Relaxed structures from a DFT study of BN adsorbed on Al/Co-terminated CoAl(110)

They can include metastable forms and reference structures, such as a clean host or a free molecule. Learned potentials proposed many of the starting structures, and made any amorphous part.

A slab (Al32BCo32N), relaxed in rev-vdW-DF2 with the first 32 atoms held:
66
Lattice="9.8332 0 0 -3.2777 9.2708 0 0 0 20" pbc="T T F"
Al 0 0 6
Co 2.458 0 6
Al 4.917 0 6
Co 7.375 0 6
Co -0.819 2.318 6
Al 1.639 2.318 6
Co 4.097 2.318 6
Al 6.555 2.318 6
Al -1.639 4.635 6
Co 0.819 4.635 6
Al 3.278 4.635 6
Co 5.736 4.635 6
Co -2.458 6.953 6
Al 0 6.953 6
Co 2.458 6.953 6
Al 4.917 6.953 6
Co 0.819 1.159 8.007
Al 3.278 1.159 8.007
Co 5.736 1.159 8.007
Al 8.194 1.159 8.007
Al 0 3.477 8.007
Co 2.458 3.477 8.007
Al 4.917 3.477 8.007
Co 7.375 3.477 8.007
Co -0.819 5.794 8.007
Al 1.639 5.794 8.007
Co 4.097 5.794 8.007
Al 6.555 5.794 8.007
Al -1.639 8.112 8.007
Co 0.819 8.112 8.007
Al 3.278 8.112 8.007
Co 5.736 8.112 8.007
Co 2.457 0.015 10.015
Al 4.911 0.005 9.995
Al 1.625 2.306 9.989
Co 4.084 2.321 10.036
Al 6.561 2.307 10.005
Co 9.013 2.314 9.987
Al -1.639 4.647 9.994
Co 0.819 4.641 10.005
Al 3.279 4.647 10.001
Co 5.724 4.634 10.012
Al 4.913 6.947 10.037
Al -0.007 6.971 10.035
Co 2.461 6.96 10.018
Co 7.364 6.954 10.011
Co 4.105 9.26 9.996
Al 6.555 9.266 10.013
Co 5.755 1.09 11.906
Co 0.825 1.16 11.921
Co 7.417 3.502 11.904
Co 2.317 3.557 11.886
Co -0.871 5.799 11.942
Co 3.995 5.736 12.034
Co 5.737 8.123 11.951
Co 0.809 8.224 11.954
Al 8.194 1.171 12.13
Al 5.067 3.408 12.104
Al -0.043 3.492 12.12
Al 6.499 5.787 12.165
Al 1.556 5.886 12.164
Al -1.632 8.129 12.156
Al 3.283 8.088 12.168
Al 3.304 1.317 12.382
B 3.515 4.379 13.31
N 3.532 3.006 13.407

A slab (Al32BCo32N), relaxed in rev-vdW-DF2 with the first 32 atoms held:
66
Lattice="9.8332 0 0 -3.2777 9.2708 0 0 0 20" pbc="T T F"
Al 0 0 6
Co 2.458 0 6
Al 4.917 0 6
Co 7.375 0 6
Co -0.819 2.318 6
Al 1.639 2.318 6
Co 4.097 2.318 6
Al 6.555 2.318 6
Al -1.639 4.635 6
Co 0.819 4.635 6
Al 3.278 4.635 6
Co 5.736 4.635 6
Co -2.458 6.953 6
Al 0 6.953 6
Co 2.458 6.953 6
Al 4.917 6.953 6
Co 0.819 1.159 8.007
Al 3.278 1.159 8.007
Co 5.736 1.159 8.007
Al 8.194 1.159 8.007
Al 0 3.477 8.007
Co 2.458 3.477 8.007
Al 4.917 3.477 8.007
Co 7.375 3.477 8.007
Co -0.819 5.794 8.007
Al 1.639 5.794 8.007
Co 4.097 5.794 8.007
Al 6.555 5.794 8.007
Al -1.639 8.112 8.007
Co 0.819 8.112 8.007
Al 3.278 8.112 8.007
Co 5.736 8.112 8.007
Al 0.007 0.007 10.024
Co 2.462 0.008 10.029
Co -0.806 2.33 10.034
Al 1.643 2.315 10.009
Co 4.091 2.312 10.028
Al 6.557 2.314 9.981
Co 0.812 4.619 10.034
Al 3.274 4.627 10.024
Co 5.726 4.64 9.992
Al 8.18 4.646 10.017
Co 2.469 6.942 9.99
Al 0.004 6.953 9.981
Al 4.918 6.952 10.013
Co 7.367 6.961 9.992
Al 1.652 9.262 10.015
Co 4.111 9.265 9.99
Co 5.802 1.17 11.912
Co 7.303 3.447 11.908
Co 4.101 5.79 11.941
Co -0.815 5.871 11.908
Co 0.831 8.046 11.912
Co 5.741 8.11 11.94
Co 0.875 1.202 12.007
Co 2.436 3.41 12.006
Al 8.216 1.162 12.128
Al 4.9 3.466 12.133
Al 1.643 5.773 12.128
Al 6.568 5.785 12.13
Al -1.635 8.131 12.133
Al 3.277 8.113 12.124
Al 3.439 1.045 12.215
Al -0.2 3.618 12.247
N 0.989 2.777 13.367
B 2.082 2.004 13.485

A slab (Al32BCo32N), relaxed in rev-vdW-DF2 with the first 32 atoms held:
66
Lattice="9.8332 0 0 -3.2777 9.2708 0 0 0 20" pbc="T T F"
Al 0 0 6
Co 2.458 0 6
Al 4.917 0 6
Co 7.375 0 6
Co -0.819 2.318 6
Al 1.639 2.318 6
Co 4.097 2.318 6
Al 6.555 2.318 6
Al -1.639 4.635 6
Co 0.819 4.635 6
Al 3.278 4.635 6
Co 5.736 4.635 6
Co -2.458 6.953 6
Al 0 6.953 6
Co 2.458 6.953 6
Al 4.917 6.953 6
Co 0.819 1.159 8.007
Al 3.278 1.159 8.007
Co 5.736 1.159 8.007
Al 8.194 1.159 8.007
Al 0 3.477 8.007
Co 2.458 3.477 8.007
Al 4.917 3.477 8.007
Co 7.375 3.477 8.007
Co -0.819 5.794 8.007
Al 1.639 5.794 8.007
Co 4.097 5.794 8.007
Al 6.555 5.794 8.007
Al -1.639 8.112 8.007
Co 0.819 8.112 8.007
Al 3.278 8.112 8.007
Co 5.736 8.112 8.007
Al 0.002 0.013 10.001
Co 2.46 -0.001 9.998
Co 7.372 0.003 10.001
Al 1.628 2.312 10.001
Co 4.091 2.316 9.99
Al 6.555 2.319 10.03
Co 8.998 2.329 10.007
Al -1.64 4.635 10.03
Co 0.816 4.637 10.001
Al 3.273 4.643 10.032
Co 5.732 4.638 9.992
Co 2.476 6.94 10.026
Co -2.459 6.96 9.99
Al 0.003 6.956 10.017
Al 4.908 6.955 10.032
Al 1.638 9.267 10.017
Co 5.722 1.14 11.945
Co 0.812 1.164 11.934
Co 2.404 3.445 11.917
Co -0.806 5.814 11.945
Co 0.82 8.111 11.944
Co 5.748 8.174 11.917
Al 4.831 3.412 12.035
Co 7.424 3.442 12.022
Co 4.073 5.812 12.044
Al 6.588 5.897 12.035
Al 1.622 5.794 12.134
Al 3.272 8.127 12.134
Al 3.257 1.139 12.152
Al 8.198 1.159 12.153
Al 0.001 3.473 12.153
Al -1.627 8.138 12.152
N 5.249 4.98 13.316
B 6.35 4.201 13.385
